Relaxed structures: P-6m2 MoP(10-11) on Fm-3m Cu(111)

3 cells of MoP(10-11) on 8 of Cu(111), with [01-1-1] along [2-31]; the film is strained by +4.2% and +3.2% in the plane and −1.6% along its normal. The learned potential PET-MAD placed the film on the substrate, for up to three pairs of terminations. DFT then relaxed up to 6 Å on each side of the interface, with the rest of the substrate held and the rest of the film rigid, and the same atoms of each slab alone.

The interface (48 Cu, 18 Mo and 18 P atoms), relaxed in r2SCAN+rVV10:
84
Lattice="-1.262 6.5574 0 -6.3098 -2.1858 0 0 0 36" pbc="T T F"
Cu -5.047 -1.462 6.577
Cu -6.309 0.724 6.577
Cu -3.785 0.724 6.577
Cu -1.261 0.724 6.577
Cu -5.047 2.909 6.577
Cu -2.523 2.909 6.577
Cu -3.785 5.095 6.577
Cu -1.261 5.095 6.577
Cu -6.31 -0.734 8.604
Cu -3.786 -0.734 8.604
Cu -5.048 1.452 8.604
Cu -2.524 1.452 8.604
Cu -6.31 3.638 8.604
Cu -3.786 3.638 8.604
Cu -1.262 3.638 8.604
Cu -2.524 5.823 8.604
Cu -6.305 -2.184 10.637
Cu -5.043 0.002 10.637
Cu -2.519 0.002 10.637
Cu -6.305 2.188 10.637
Cu -3.781 2.188 10.637
Cu -1.257 2.188 10.637
Cu -5.043 4.374 10.637
Cu -2.519 4.374 10.637
Cu -5.045 -1.438 12.648
Cu -6.295 0.728 12.699
Cu -3.761 0.736 12.687
Cu -1.251 0.724 12.722
Cu -5.035 2.91 12.683
Cu -2.511 2.893 12.69
Cu -3.776 5.092 12.696
Cu -1.276 5.089 12.651
Cu -6.345 3.661 14.613
Cu -3.787 -0.717 14.698
Cu -4.992 1.446 14.744
Cu -3.743 3.601 14.738
Cu -1.268 3.635 14.714
Cu -6.287 -0.726 14.774
Cu -2.507 1.446 14.834
Cu -2.515 5.804 14.774
Cu -6.284 2.246 16.588
Cu -5.084 4.321 16.568
Cu -2.551 -0.087 16.812
Cu -1.206 2.236 16.829
Cu -7.564 4.366 16.844
Cu -5.031 -0.021 16.891
Cu -2.5 4.362 16.909
Cu -3.789 2.179 17.145
Mo -6.07 1.465 18.928
Mo -4.351 4.445 18.926
P -3.876 0.237 18.999
Mo -1.428 0.773 18.96
P -2.189 3.157 18.997
P -6.816 3.882 19.033
Mo -3.634 2.043 20.836
Mo -5.302 -0.882 20.853
Mo -1.935 4.951 20.851
P -1.443 0.777 21.289
P -6.065 1.506 21.269
P -4.385 4.416 21.268
Mo -2.818 -0.379 22.94
Mo -1.129 2.546 22.94
Mo -5.759 3.27 22.939
P -5.271 -0.901 23.272
P -3.589 2.016 23.263
P -1.904 4.931 23.271
Mo -0.316 0.126 24.981
Mo -4.943 0.855 24.981
Mo -3.26 3.769 24.981
P -2.77 -0.399 25.347
P -1.087 2.515 25.347
P -5.714 3.244 25.347
Mo -2.461 1.366 27.035
Mo -7.088 2.095 27.035
Mo -5.406 5.009 27.035
P -0.317 0.132 27.405
P -4.945 0.86 27.405
P -3.262 3.774 27.405
Mo -6.324 -0.283 28.994
Mo -4.642 2.631 28.994
Mo -2.959 5.546 28.994
P -2.43 1.354 29.482
P -7.057 2.082 29.482
P -5.374 4.997 29.482

The strained slab of P-6m2 MoP(10-11) alone (18 Mo and 18 P atoms), relaxed in r2SCAN+rVV10:
36
Lattice="-1.262 6.5574 0 -6.3098 -2.1858 0 0 0 24" pbc="T T F"
Mo -1.413 0.746 6.733
Mo -6.04 1.475 6.733
Mo -4.357 4.389 6.733
P -3.828 0.198 6.793
P -2.146 3.112 6.793
P -6.773 3.841 6.793
Mo -5.281 -0.906 8.625
Mo -3.599 2.008 8.625
Mo -1.916 4.923 8.625
P -1.425 0.753 9.018
P -6.053 1.482 9.018
P -4.37 4.396 9.018
Mo -2.804 -0.394 10.691
Mo -1.121 2.521 10.691
Mo -5.749 3.249 10.691
P -5.258 -0.92 11.034
P -3.576 1.995 11.034
P -1.893 4.909 11.034
Mo -0.31 0.109 12.742
Mo -4.938 0.838 12.742
Mo -3.255 3.752 12.742
P -2.765 -0.416 13.107
P -1.082 2.499 13.107
P -5.709 3.227 13.107
Mo -2.456 1.349 14.795
Mo -7.083 2.078 14.795
Mo -5.401 4.992 14.795
P -0.312 0.115 15.165
P -4.939 0.843 15.165
P -3.257 3.758 15.165
Mo -6.319 -0.3 16.754
Mo -4.637 2.615 16.754
Mo -2.954 5.529 16.754
P -2.425 1.337 17.242
P -7.052 2.066 17.242
P -5.369 4.98 17.242
